Crystal record: CuCaAlAs2 (Pmmm)

CuCaAlAs2 was built from LiCaAlAs2 (Pmmm; itself a randomly generated crystal) by replacing Li by Cu.

Method
VASP relaxed the cell in PBE, with PBE PAW potentials (Al, Ca_sv, Cu, As), a 520 eV cutoff, Gaussian smearing of 0.1 eV. A copy was also relaxed with the machine-learned potential PET-OMat-S.

Computing times, on virtual CPUs of a shared server
Method | k-points | One run
PBE (VASP) | 10×7×6 | 4.1 min on 1 CPU
PET-OMat-S | n/a | under 1 s on 1 CPU
One run is the wall time to compute the 5-atom cell from scratch, at fixed geometry with those k-points, plus any analysis of its bands, orbitals and charges, which differs between methods.

A machine-learned potential finds that this structure, once disturbed, distorts and gains at least 329 meV per atom. The density of states is a broadened average over interpolated bands, and can be 20% or more from the value at the Fermi level itself.

Structure
The crystal is orthorhombic (Pmmm). Its primitive cell in fractional coordinates:
a, b, c = 3.746, 4.928, 7.054 Å; α, β, γ = 90°, 90°, 90°
Cu 0.5 0.5 0.5
Al 0.5 0.5 0
Ca 0 0 0.5
As 0 0.5 0.2556
As 0 0.5 0.7444

Properties
Property | Method and value
Formation energy (eV/atom) | PBE gives −0.155, PET-OMat-S gives −0.130
Volume per atom (Å³) | PBE gives 26.04, PET-OMat-S gives 26.11
Density of states at E_F (states/eV per atom) | PBE gives 0.36

It has no band gap in PBE.

Stability
At 0 K, PET-OMat-S finds it unstable, with imaginary vibration at the zone centre (down to 116i cm⁻¹).